Relaxed structures: Fm-3m KI(100) on I-42m Zr3GeO8(001)

1 cell of KI(100) on 1 of Zr3GeO8(001), with [01-1] along [100]; the film is strained by +1.0% and +1.0% in the plane and +0.1% along its normal. The learned potential PET-MAD placed the film on the substrate, for up to three pairs of terminations. DFT then relaxed up to 6 Å on each side of the interface, with the rest of the substrate held and the rest of the film rigid, and the same atoms of each slab alone.

The interface (4 Ge, 6 I, 6 K, 32 O and 12 Zr atoms), relaxed in r2SCAN+rVV10:
60
Lattice="5.0088 0 0 0 5.0088 0 0 0 53.76" pbc="T T F"
O 1.163 1.177 6.795
O 3.839 3.853 6.796
Zr 2.498 0.009 7.752
Zr 5.004 2.514 7.753
O 3.505 1.508 8.645
O 1.502 3.511 8.643
O 1.074 1.077 9.47
O 3.936 3.934 9.47
Ge 0 0 10.381
Zr 2.503 2.506 10.357
O 3.93 1.078 11.293
O 1.079 3.932 11.293
O 1.519 1.519 12.036
O 3.49 3.49 12.036
Zr 2.504 0 12.988
Zr 0 2.504 12.988
O 4.023 0.986 13.94
O 0.986 4.023 13.94
O 1.435 1.435 14.665
O 3.573 3.573 14.665
Zr 0 0 15.602
Ge 2.504 2.504 15.602
O 3.573 1.435 16.539
O 1.435 3.573 16.539
O 0.986 0.986 17.264
O 4.023 4.023 17.264
Zr 2.504 0 18.215
Zr 0 2.504 18.215
O 3.49 1.519 19.167
O 1.519 3.49 19.167
O 1.069 1.069 19.892
O 3.94 3.94 19.892
Ge 0 0 20.829
Zr 2.504 2.504 20.829
O 3.94 1.071 21.749
O 1.071 3.94 21.75
O 1.526 1.525 22.522
O 3.483 3.481 22.516
Zr 5 2.493 23.45
Zr 2.496 5.001 23.451
O 4.033 0.959 24.357
O 0.977 4.015 24.36
O 1.404 1.38 25.23
O 3.61 3.587 25.213
Ge 2.51 2.489 26.11
Zr 5.004 4.984 26.06
O 3.619 1.381 26.922
O 1.402 3.597 26.922
K 2.312 2.288 29.415
I 4.799 4.776 29.437
I 2.301 2.273 32.917
K 4.806 4.778 32.93
K 2.299 2.272 36.418
I 4.803 4.776 36.418
I 2.299 2.272 39.926
K 4.803 4.776 39.926
K 2.308 2.281 43.436
I 4.809 4.785 43.412
I 2.302 2.281 46.94
K 4.809 4.784 46.878

The strained slab of Fm-3m KI(100) alone (6 I and 6 K atoms), relaxed in r2SCAN+rVV10:
12
Lattice="5.0088 0 0 0 5.0088 0 0 0 30.72" pbc="T T F"
I 4.804 4.787 6.592
K 2.301 2.281 6.654
I 2.298 2.279 10.12
K 4.804 4.782 10.096
K 2.296 2.272 13.605
I 4.801 4.777 13.605
I 2.296 2.272 17.114
K 4.801 4.777 17.114
K 2.306 2.281 20.624
I 4.806 4.785 20.599
I 2.3 2.282 24.128
K 4.806 4.785 24.066

The interface (4 Ge, 6 I, 6 K, 32 O and 12 Zr atoms), relaxed in r2SCAN+rVV10:
60
Lattice="5.0088 0 0 0 5.0088 0 0 0 53.76" pbc="T T F"
O 1.334 1.342 6.761
O 3.663 3.671 6.76
Ge 2.499 2.505 7.466
Zr 5.003 0.002 7.697
O 3.58 1.425 8.428
O 1.418 3.585 8.429
O 0.961 0.966 9.363
O 4.038 4.044 9.362
Zr 2.501 0.003 10.253
Zr 5.007 2.507 10.253
O 3.478 1.532 11.183
O 1.53 3.48 11.182
O 1.069 1.069 11.945
O 3.94 3.94 11.945
Ge 0 0 12.882
Zr 2.504 2.504 12.882
O 3.94 1.069 13.819
O 1.069 3.94 13.819
O 1.519 1.519 14.544
O 3.49 3.49 14.544
Zr 2.504 0 15.496
Zr 0 2.504 15.496
O 4.023 0.986 16.448
O 0.986 4.023 16.448
O 1.435 1.435 17.172
O 3.573 3.573 17.172
Zr 0 0 18.11
Ge 2.504 2.504 18.11
O 3.573 1.435 19.046
O 1.435 3.573 19.046
O 0.986 0.986 19.771
O 4.023 4.023 19.771
Zr 2.504 0 20.723
Zr 0 2.504 20.723
O 3.49 1.519 21.665
O 1.524 3.485 21.665
O 1.081 1.074 22.414
O 3.934 3.928 22.425
Ge 0.005 5.008 23.329
Zr 2.507 2.501 23.351
O 3.94 1.077 24.233
O 1.081 3.932 24.234
O 1.512 1.504 25.061
O 3.479 3.474 25.103
Zr 4.989 2.446 25.963
Zr 2.452 4.982 25.967
O 3.904 1.034 26.889
O 1.044 3.892 26.891
K 4.481 4.455 29.404
I 1.847 1.822 29.454
K 1.853 1.804 32.939
I 4.357 4.308 32.909
I 1.856 1.8 36.42
K 4.361 4.304 36.42
K 1.856 1.8 39.929
I 4.361 4.304 39.929
I 1.861 1.808 43.414
K 4.37 4.313 43.439
K 1.861 1.808 46.88
I 4.364 4.314 46.943
